Relaxed point defects in Ti16C5N3 (Cm)

Each is one defect in a periodic cell, named by the atoms that it adds and removes. Nearby atoms may have rearranged, and its site needn't be the most stable one. Unless it was free, the lattice is the bulk crystal's, which may come from another functional.

One Ti vacancy (C15N9Ti47, net moment 1 μB), relaxed in r2SCAN:
71
Lattice="0.0274 0 -9.8397 -5.2157 -9.0274 -0.0001 0 18.0547 0" pbc="T T T"
Ti -2.569 -4.456 -9.725
Ti -2.56 -1.572 -9.71
Ti -2.56 1.572 -9.71
Ti -0.062 3.012 -9.686
Ti -2.569 4.456 -9.725
Ti -2.54 7.598 -9.697
Ti -0.012 9.027 -9.702
Ti -2.54 10.457 -9.697
Ti -0.062 15.042 -9.686
C -1.757 -3.025 -8.419
C -1.757 3.025 -8.419
C -1.768 9.027 -8.411
Ti -0.851 4.576 -7.266
Ti -0.802 7.549 -7.256
Ti -0.802 10.505 -7.256
Ti -0.851 13.479 -7.266
Ti -3.501 -3.022 -7.229
Ti -3.458 0 -7.158
Ti -0.8 1.525 -7.239
Ti -3.501 3.022 -7.229
Ti -0.8 16.53 -7.239
Ti -3.537 -6.034 -7.135
Ti -3.537 6.034 -7.135
C -1.769 6.074 -6.061
C -1.769 11.981 -6.061
N -4.388 -7.459 -5.983
N -4.357 -4.505 -6.039
N -4.313 -1.501 -6.039
C -1.695 0 -6.04
N -4.313 1.501 -6.039
N -4.357 4.505 -6.039
N -4.388 7.459 -5.983
Ti -5.147 9.027 -4.987
Ti 0.007 6.036 -4.948
Ti 0.007 12.019 -4.948
Ti -5.183 -5.953 -4.772
Ti -2.657 -4.572 -4.796
Ti -2.637 -1.451 -4.792
Ti -5.126 0 -4.825
Ti -2.637 1.451 -4.792
Ti -2.657 4.572 -4.796
Ti -5.183 5.953 -4.772
Ti -2.7 7.464 -4.816
Ti -2.7 10.59 -4.816
C -3.508 -6.024 -3.516
C -3.485 0 -3.522
C -3.508 6.024 -3.516
Ti -1.678 0 -2.362
Ti -1.687 6.024 -2.364
Ti -1.687 12.031 -2.364
Ti -4.357 -4.461 -2.329
Ti -4.354 -1.539 -2.322
Ti -4.354 1.539 -2.322
Ti -4.357 4.461 -2.329
Ti -4.351 7.565 -2.313
Ti -4.351 10.489 -2.313
Ti -1.763 -3.005 -2.239
Ti -1.763 3.005 -2.239
Ti -1.754 9.027 -2.234
N -3.476 -3.006 -1.113
C -0.876 -1.509 -1.11
C -0.876 1.509 -1.11
N -3.476 3.006 -1.113
C -0.878 4.512 -1.114
C -0.873 7.532 -1.108
N -3.47 9.027 -1.073
C -0.873 10.523 -1.108
C -0.878 13.543 -1.114
Ti -5.204 -3.005 0.001
Ti -0.002 0 0
Ti -5.204 3.005 0.001

One N vacancy (C15N8Ti48), relaxed in r2SCAN:
71
Lattice="0.0274 0 -9.8397 -5.2157 -9.0274 -0.0001 0 18.0547 0" pbc="T T T"
Ti -2.566 -4.448 -9.696
Ti -2.566 -1.567 -9.716
Ti -2.577 1.568 -9.719
Ti -0.071 3.01 -9.677
Ti -2.575 4.455 -9.719
Ti -2.56 7.579 -9.718
Ti -0.049 9.022 -9.694
Ti -2.564 10.462 -9.702
Ti -0.061 15.047 -9.686
C -1.745 -2.986 -8.418
C -1.781 3.017 -8.426
C -1.729 9.017 -8.434
Ti -0.847 1.501 -7.279
Ti -0.818 7.482 -7.264
Ti -3.457 8.97 -7.257
Ti -0.858 13.506 -7.251
Ti -3.498 -6.014 -7.167
Ti -3.495 -3.026 -7.223
Ti -0.82 -1.452 -7.242
Ti -3.522 3.016 -7.229
Ti -0.829 4.51 -7.232
Ti -0.846 10.546 -7.242
Ti -3.482 0.012 -7.146
Ti -3.489 6.022 -7.149
N -4.347 -4.519 -6.028
N -4.324 -1.503 -6.03
C -1.73 0.022 -6.045
N -4.331 1.509 -6.03
N -4.358 4.524 -6.029
C -1.74 6.025 -6.026
N -4.345 7.515 -6.049
C -1.754 12.011 -6.031
Ti -5.189 -3.011 -4.942
Ti -5.18 9.052 -4.931
Ti -0.001 12.036 -4.942
Ti -2.683 -4.619 -4.79
Ti -2.629 -1.426 -4.798
Ti -5.125 0.005 -4.812
Ti -2.612 1.472 -4.798
Ti -0.006 3.055 -4.763
Ti -2.669 4.589 -4.784
Ti -5.149 6.044 -4.823
Ti -2.666 7.513 -4.808
Ti -2.611 10.538 -4.756
C -3.52 -6.037 -3.518
C -3.498 0.016 -3.52
C -3.505 6.036 -3.522
Ti -1.695 -0.003 -2.361
Ti -1.685 6.015 -2.371
Ti -1.704 12.032 -2.362
Ti -4.37 -7.575 -2.35
Ti -4.363 -4.479 -2.325
Ti -4.346 -1.547 -2.326
Ti -4.369 1.556 -2.334
Ti -4.369 4.485 -2.322
Ti -4.366 7.566 -2.329
Ti -1.769 -3.012 -2.233
Ti -1.776 3.012 -2.233
Ti -1.761 9.024 -2.233
N -3.482 -3.017 -1.108
C -0.879 -1.508 -1.106
C -0.884 1.513 -1.11
N -3.492 3.014 -1.114
C -0.883 4.508 -1.108
C -0.871 7.524 -1.119
N -3.479 9.027 -1.112
C -0.882 10.526 -1.109
C -0.889 13.543 -1.107
Ti -5.209 -3.013 0
Ti -5.207 9.034 -0.006
Ti -0.003 12.038 0
